Relaxed point defects in Sc2Mo3Ge4 (Pnma)

Each is one defect in a periodic cell, named by the atoms that it adds and removes. Nearby atoms may have rearranged, and its site needn't be the most stable one. Unless it was free, the lattice is the bulk crystal's, which may come from another functional.

One interstitial H atom (Ge16HMo12Sc8), relaxed in r2SCAN with the lattice free:
37
Lattice="-6.6887 -0.0147 -0.0029 -0.0031 -0.003 -6.9144 -0.0282 -12.8641 -0.0055" pbc="T T T"
Mo -4.457 -3.213 -6.91
Ge -4.49 -5.807 -6.601
Ge -4.542 -0.595 -6.632
Ge -0.208 -3.204 -6.071
Ge -4.693 -9.661 -5.86
Mo -2.196 -4.822 -5.835
Mo -2.231 -1.626 -5.836
Sc -6.68 -11.728 -5.719
Sc -6.684 -7.614 -5.723
Sc -3.334 -11.717 -4.654
Sc -3.308 -7.606 -4.653
Ge -1.348 -9.667 -4.524
Mo -5.58 -4.817 -4.544
Mo -5.569 -1.622 -4.545
Ge -3.557 -3.225 -4.314
Ge -1.202 -0.601 -3.752
Ge -1.201 -5.85 -3.738
Mo -5.664 -9.653 -3.454
Mo -1.115 -3.219 -3.475
Ge -5.582 -12.284 -3.173
Ge -5.549 -7.03 -3.214
Ge -3.235 -9.642 -2.612
Mo -1.234 -11.262 -2.399
Mo -1.215 -8.078 -2.405
Ge -5.426 -3.223 -2.41
Sc -3.447 -5.265 -2.265
Sc -3.44 -1.177 -2.268
Sc -0.076 -5.273 -1.185
Sc -0.096 -1.166 -1.201
Mo -4.54 -11.246 -1.092
Mo -4.615 -8.016 -1.055
Ge -2.072 -3.221 -1.059
Ge -6.573 -9.741 -0.866
H -6.261 -7.296 -0.767
Ge -2.23 -12.277 -0.297
Ge -2.242 -7.031 -0.303
Mo -2.305 -9.642 -0.019
